Relaxed point defects in HfZrS2O2 (P21)

Each is one defect in a periodic cell, named by the atoms that it adds and removes. Nearby atoms may have rearranged, and its site needn't be the most stable one. Unless it was free, the lattice is the bulk crystal's, which may come from another functional.

Te in place of one S atom (Hf8O16S15TeZr8, charge +4), loosely relaxed in r2SCAN:
48
Lattice="-5.7003 -5.7017 5.6976 5.7003 -5.7017 -5.6976 5.7041 -5.7017 5.7054" pbc="T T T"
O 3.828 -7.563 -3.508
S 6.641 -7.681 -2.368
Zr 3.314 -8.822 -1.989
Zr 8.896 -9.102 -1.857
O 4.663 -9.411 -0.477
S 3.814 -6.643 -0.506
S 7.556 -9.497 0.444
O 0.799 -6.509 0.498
S 1.968 -3.76 0.452
O 6.581 -6.601 0.596
Hf -0.752 -7.855 0.76
Hf 5.29 -8.142 1.02
Hf -0.292 -2.393 0.979
Te 1.392 -9.412 1.424
Zr 8.119 -11.805 1.69
Zr 2.446 -6.092 1.775
Zr 2.6 -12.012 1.997
O 3.64 -7.818 2.19
O 3.848 -13.539 2.321
S -0.727 -10.391 2.285
O -2.044 -7.586 2.273
S 4.734 -4.852 2.318
S 4.83 -10.5 2.384
S -0.956 -4.721 2.378
S 1.041 -7.825 3.198
S 6.714 -13.251 3.28
O 7.866 -10.496 3.34
S 6.609 -7.605 3.356
O 1.877 -4.979 3.422
O 2.04 -10.649 3.583
Zr -2.376 -8.873 3.887
Zr 3.397 -9.055 3.97
Hf 6.255 -10.953 4.602
Hf 0.273 -5.186 4.72
Hf 0.447 -11.043 4.781
O 4.834 -15.127 5.092
S 3.679 -12.246 5.058
O -0.802 -9.438 5.128
O 4.952 -9.459 5.213
S 3.819 -6.714 5.158
S -1.88 -6.65 5.284
O 0.895 -6.625 6.069
S 1.926 -9.5 6.25
O -4.758 -6.389 6.244
Hf -0.335 -8.186 6.683
Zr 2.369 -11.695 7.641
O 1.935 -10.434 9.347
Hf 0.252 -11.112 10.254

Te in place of one S atom (Hf8O16S15TeZr8, charge +1, atomic moments summing to 0.7 μB), loosely relaxed in r2SCAN:
48
Lattice="-5.7003 -5.7017 5.6976 5.7003 -5.7017 -5.6976 5.7041 -5.7017 5.7054" pbc="T T T"
O 3.786 -7.617 -3.486
S 6.637 -7.628 -2.383
Zr 3.346 -8.902 -1.942
Zr 8.964 -8.995 -1.815
O 4.89 -9.419 -0.582
S 3.838 -6.647 -0.497
S 7.594 -9.511 0.47
O 0.814 -6.559 0.536
O 6.569 -6.587 0.531
S 1.885 -3.802 0.469
Te 2.034 -9.369 0.607
Hf 5.326 -8.152 0.993
Hf -0.532 -8.095 1.016
Hf -0.372 -2.438 0.967
Zr 8.15 -11.766 1.823
Zr 2.423 -6.09 1.817
Zr 2.476 -11.917 1.9
O 3.797 -13.435 2.317
O 3.739 -7.692 2.262
O -2.017 -7.63 2.322
S -0.945 -4.746 2.341
S 4.765 -10.465 2.383
S -0.958 -10.398 2.378
S 4.742 -4.775 2.358
S 6.694 -13.28 3.312
S 0.939 -7.615 3.291
S 6.618 -7.6 3.309
O 7.659 -10.505 3.419
O 1.949 -4.846 3.413
O 1.976 -10.573 3.451
Zr 3.267 -8.981 3.883
Zr -2.445 -8.944 3.894
Hf 0.401 -10.998 4.688
Hf 6.108 -11.007 4.674
Hf 0.401 -5.308 4.683
O 4.859 -15.16 5.162
S 3.779 -12.361 5.213
O -0.856 -9.434 5.176
O 4.842 -9.447 5.159
S 3.8 -6.682 5.186
S -1.868 -6.661 5.263
S 1.888 -9.511 6.188
O 0.892 -6.597 6.212
O -4.831 -6.545 6.209
Hf -0.363 -8.159 6.716
Zr 2.405 -11.764 7.56
O 1.946 -10.504 9.203
Hf 0.29 -11.101 10.294

Te in place of one S atom (Hf8O16S15TeZr8, charge +3, atomic moments summing to 0.7 μB), loosely relaxed in r2SCAN:
48
Lattice="-5.7003 -5.7017 5.6976 5.7003 -5.7017 -5.6976 5.7041 -5.7017 5.7054" pbc="T T T"
O 3.794 -7.602 -3.508
S 6.621 -7.674 -2.366
Zr 3.306 -8.828 -1.978
Zr 8.904 -9.056 -1.856
O 4.703 -9.381 -0.475
S 3.8 -6.63 -0.498
S 7.564 -9.475 0.463
O 0.779 -6.555 0.526
S 1.928 -3.787 0.474
Hf -0.696 -8.038 0.889
Te 1.919 -9.256 0.962
Hf 5.34 -8.099 1.035
Hf -0.328 -2.416 0.983
Zr 8.143 -11.763 1.763
Zr 2.455 -6.059 1.772
Zr 2.524 -11.971 1.948
O 3.815 -13.482 2.318
S -0.941 -10.408 2.307
O 3.799 -7.671 2.298
O -2.034 -7.597 2.32
S 4.74 -4.793 2.333
S 4.828 -10.498 2.383
S -0.951 -4.732 2.397
S 1.081 -7.988 2.931
S 6.698 -13.272 3.283
S 6.636 -7.583 3.342
O 7.705 -10.5 3.391
O 1.883 -4.991 3.446
O 2.034 -10.649 3.499
Zr 3.388 -9.054 3.919
Zr -2.431 -8.942 3.877
Hf 0.435 -11.007 4.698
Hf 6.159 -11.015 4.655
Hf 0.295 -5.179 4.754
O 4.814 -15.155 5.103
O -0.809 -9.411 5.122
S 3.716 -12.32 5.164
O 4.91 -9.469 5.206
S 3.809 -6.718 5.168
S -1.87 -6.644 5.262
O 0.906 -6.611 6.093
S 1.911 -9.494 6.196
O -4.792 -6.48 6.238
O 0.874 -12.254 6.26
Hf -0.349 -8.163 6.691
Zr 2.394 -11.706 7.611
O 1.937 -10.443 9.34
Hf 0.25 -11.108 10.306

Te in place of one S atom (Hf8O16S15TeZr8, charge +2, atomic moments summing to 1.4 μB), loosely relaxed in r2SCAN:
48
Lattice="-5.7003 -5.7017 5.6976 5.7003 -5.7017 -5.6976 5.7041 -5.7017 5.7054" pbc="T T T"
O 3.727 -7.677 -3.405
S 6.593 -7.61 -2.356
Zr 3.262 -8.953 -1.808
O 4.843 -9.42 -0.507
S 3.817 -6.625 -0.471
S 1.864 -9.551 0.467
S 7.578 -9.485 0.484
S 1.899 -3.795 0.526
O 0.787 -0.932 0.469
O 0.914 -6.634 0.62
Hf 5.368 -8.005 0.937
Hf -0.393 -8.187 1.018
Hf -0.452 -2.486 0.996
Zr 2.276 -11.874 1.798
Zr 8.174 -11.802 1.855
Zr 2.496 -6.132 1.883
Te 4.886 -10.67 2.232
O 3.698 -13.393 2.257
O 3.781 -7.781 2.284
O -1.937 -7.65 2.263
S -0.944 -10.435 2.365
S -0.946 -4.727 2.379
S 6.615 -13.267 3.343
S 6.65 -7.582 3.27
O 1.978 -10.513 3.407
S 0.94 -7.585 3.364
O 1.967 -4.82 3.422
O 7.699 -10.535 3.473
Zr 3.264 -14.646 3.861
Zr -2.449 -8.932 3.851
Zr 3.162 -8.884 3.968
Hf 0.401 -10.952 4.647
Hf 0.417 -5.288 4.657
Hf 6.218 -11.024 4.845
O 4.84 -9.457 5.113
O -0.88 -9.421 5.149
O 4.824 -15.148 5.165
S 3.872 -12.332 5.205
S 3.775 -6.651 5.233
S -1.9 -6.638 5.22
O 0.929 -12.203 6.183
S 1.866 -9.46 6.186
O 0.848 -6.565 6.253
Hf -0.43 -8.176 6.697
Zr 2.476 -11.765 7.528
S -0.943 -10.451 8.069
O 1.943 -10.496 9.099
Hf 0.379 -11.005 10.35

Te in place of one S atom (Hf18O36S35TeZr18), loosely relaxed in r2SCAN:
108
Lattice="-0.0019 -11.4033 -5.7015 -11.4044 -5.7017 -0.0078 -5.7061 0 -11.4069" pbc="T T T"
Hf -11.81 -13.747 -16.159
Zr -8.957 -11.782 -15.288
O -13.376 -13.363 -14.84
S -12.356 -10.44 -14.72
S -6.657 -10.434 -14.717
S -16.172 -13.286 -13.802
S -10.458 -13.271 -13.823
S -10.462 -7.586 -13.808
O -15.17 -16.236 -13.69
O -15.159 -10.529 -13.7
O -9.452 -10.508 -13.7
Zr -13.888 -14.625 -13.21
Zr -13.85 -8.965 -13.231
Zr -8.148 -8.945 -13.234
Hf -11.003 -10.996 -12.433
Hf -5.313 -10.995 -12.42
Hf -11.017 -5.292 -12.427
Hf -5.311 -5.3 -12.426
O -12.268 -15.128 -11.921
S -7.586 -12.351 -11.87
S -13.292 -12.35 -11.877
O -12.272 -9.438 -11.924
O -6.575 -9.429 -11.93
S -13.308 -6.676 -11.886
S -7.585 -6.653 -11.873
O -6.583 -3.744 -11.94
S -9.525 -3.787 -10.956
O -10.541 -12.287 -10.891
O -4.832 -12.283 -10.883
S -15.245 -9.515 -10.944
S -9.53 -9.514 -10.938
S -3.834 -9.503 -10.93
O -16.298 -6.607 -10.91
O -10.498 -6.634 -10.932
O -4.841 -6.585 -10.881
Hf -11.808 -13.839 -10.389
Hf -11.816 -8.147 -10.386
Hf -6.111 -8.138 -10.387
Hf -6.141 -2.466 -10.396
Zr -8.969 -11.801 -9.583
Zr -3.252 -11.808 -9.581
Zr -14.766 -6.163 -9.591
Zr -8.977 -6.094 -9.571
Zr -3.269 -6.097 -9.575
O -13.37 -13.37 -9.129
O -7.657 -13.365 -9.121
O -13.419 -7.727 -9.13
O -7.669 -7.658 -9.121
Te -12.251 -4.85 -9.133
O -7.675 -1.964 -9.123
S -12.357 -16.137 -9.022
S -12.358 -10.444 -9.013
S -6.659 -10.425 -9.024
S -6.662 -4.734 -9.013
S -10.465 -13.285 -8.101
S -10.444 -7.598 -8.075
S -4.763 -7.581 -8.096
S -4.795 -1.909 -8.077
O -9.455 -10.523 -7.997
O -3.747 -10.51 -8.008
O -3.757 -4.824 -7.986
O -9.403 -4.828 -7.929
Zr -8.164 -14.647 -7.545
Zr -13.853 -8.966 -7.52
Zr -8.156 -8.949 -7.537
Zr -2.446 -8.944 -7.536
Zr -8.142 -3.235 -7.522
Hf -5.303 -10.961 -6.75
Hf -11.005 -11.002 -6.726
Hf -5.312 -5.293 -6.717
Hf -10.95 -5.298 -6.619
S -7.602 -12.321 -6.203
O -12.272 -9.447 -6.225
O -6.573 -9.423 -6.233
O -0.882 -9.438 -6.23
S -13.261 -6.665 -6.164
S -7.583 -6.66 -6.162
S -1.883 -6.658 -6.173
O -6.574 -3.734 -6.218
S -9.544 -15.236 -5.241
O -10.541 -12.295 -5.184
O -4.817 -12.229 -5.206
S -9.525 -9.517 -5.237
S -3.82 -9.487 -5.247
O -4.839 -6.579 -5.18
S -9.506 -3.79 -5.196
S -3.83 -3.808 -5.225
O -10.517 -6.613 -5.128
Hf -11.801 -8.169 -4.673
Hf -0.403 -8.151 -4.689
Hf -6.099 -8.145 -4.686
Hf -6.098 -2.436 -4.683
Zr -8.966 -11.801 -3.882
Zr -3.263 -6.106 -3.878
Zr -8.94 -6.116 -3.844
O -7.653 -7.688 -3.412
O -1.957 -7.673 -3.418
O -1.952 -1.973 -3.407
S -6.655 -4.736 -3.312
S -0.957 -4.745 -3.309
S -10.453 -7.603 -2.384
S -4.75 -1.872 -2.402
O -9.456 -4.827 -2.285
O -3.762 -4.827 -2.29
Zr -2.455 -3.259 -1.832
Hf -11.026 -5.299 -1.038
O -6.564 -3.677 -0.584
S -1.895 -0.96 -0.481

Te in place of one S atom (Hf18O36S35TeZr18, charge -1, atomic moments summing to 0.7 μB), relaxed in r2SCAN:
108
Lattice="-0.0019 -11.4033 -5.7015 -11.4044 -5.7017 -0.0078 -5.7061 0 -11.4069" pbc="T T T"
Hf -11.817 -13.744 -16.162
Zr -8.962 -11.778 -15.293
O -13.378 -13.362 -14.85
S -12.359 -10.442 -14.716
S -6.661 -10.434 -14.714
S -16.178 -13.288 -13.812
S -10.463 -13.27 -13.826
S -10.466 -7.588 -13.813
O -15.171 -16.245 -13.687
O -15.169 -10.533 -13.694
O -9.453 -10.51 -13.696
Zr -13.899 -14.61 -13.207
Zr -13.857 -8.967 -13.225
Zr -8.154 -8.941 -13.228
Hf -11.006 -10.992 -12.434
Hf -5.319 -10.996 -12.421
Hf -11.024 -5.293 -12.425
Hf -5.318 -5.298 -12.424
O -12.273 -15.128 -11.918
S -7.59 -12.354 -11.876
S -13.295 -12.344 -11.883
O -12.272 -9.439 -11.919
O -6.577 -9.43 -11.926
S -13.305 -6.679 -11.89
S -7.586 -6.655 -11.884
O -6.586 -3.745 -11.94
S -9.53 -3.785 -10.958
O -10.543 -12.286 -10.896
O -4.837 -12.287 -10.886
S -15.251 -9.512 -10.939
S -9.535 -9.516 -10.933
S -3.842 -9.506 -10.927
O -16.302 -6.61 -10.911
O -10.498 -6.639 -10.937
O -4.841 -6.585 -10.883
Hf -11.815 -13.834 -10.394
Hf -11.814 -8.151 -10.382
Hf -6.117 -8.134 -10.389
Hf -6.148 -2.468 -10.396
Zr -14.669 -11.787 -9.584
Zr -8.968 -11.791 -9.586
Zr -3.253 -11.804 -9.587
Zr -14.771 -6.163 -9.59
Zr -8.969 -6.084 -9.578
O -13.377 -13.373 -9.137
O -7.66 -13.362 -9.124
O -13.421 -7.724 -9.133
O -7.677 -7.663 -9.125
Te -12.248 -4.852 -9.132
O -7.677 -1.96 -9.127
S -12.357 -16.136 -9.019
S -12.361 -10.447 -9.009
S -6.661 -10.426 -9.021
S -6.667 -4.736 -9.013
S -10.467 -13.287 -8.105
S -10.447 -7.596 -8.082
S -4.766 -7.583 -8.101
S -4.804 -1.914 -8.076
O -9.461 -10.524 -7.993
O -3.745 -10.514 -8.005
O -3.766 -4.829 -7.98
O -9.413 -4.846 -7.922
Zr -8.17 -14.649 -7.548
Zr -13.859 -8.966 -7.522
Zr -8.16 -8.947 -7.532
Zr -2.45 -8.939 -7.535
Zr -8.158 -3.24 -7.531
Hf -5.306 -10.958 -6.755
Hf -11.01 -10.998 -6.727
Hf -5.321 -5.291 -6.716
Hf -10.958 -5.297 -6.614
S -7.607 -12.317 -6.212
O -12.272 -9.446 -6.221
O -6.574 -9.425 -6.227
O -0.885 -9.438 -6.227
S -13.261 -6.667 -6.165
S -7.584 -6.662 -6.168
S -1.886 -6.657 -6.182
O -6.582 -3.734 -6.219
S -9.551 -15.234 -5.239
O -10.544 -12.294 -5.188
O -4.824 -12.229 -5.213
S -9.532 -9.517 -5.233
S -3.827 -9.487 -5.245
O -4.84 -6.578 -5.183
S -9.509 -3.787 -5.189
S -3.833 -3.804 -5.225
O -10.515 -6.614 -5.126
Hf -11.804 -8.167 -4.671
Hf -6.101 -8.143 -4.685
Hf -0.41 -8.145 -4.691
Hf -6.107 -2.438 -4.685
Zr -8.964 -11.791 -3.883
Zr -3.26 -6.098 -3.879
Zr -8.935 -6.113 -3.845
O -7.658 -7.692 -3.415
O -1.966 -7.678 -3.424
O -1.954 -1.968 -3.408
S -6.659 -4.739 -3.309
S -0.961 -4.747 -3.308
S -10.455 -7.603 -2.385
S -4.756 -1.873 -2.406
O -9.461 -4.839 -2.279
O -3.772 -4.839 -2.284
Zr -2.467 -3.26 -1.834
Hf -11.033 -5.302 -1.036
O -6.567 -3.677 -0.582
S -1.898 -0.961 -0.485
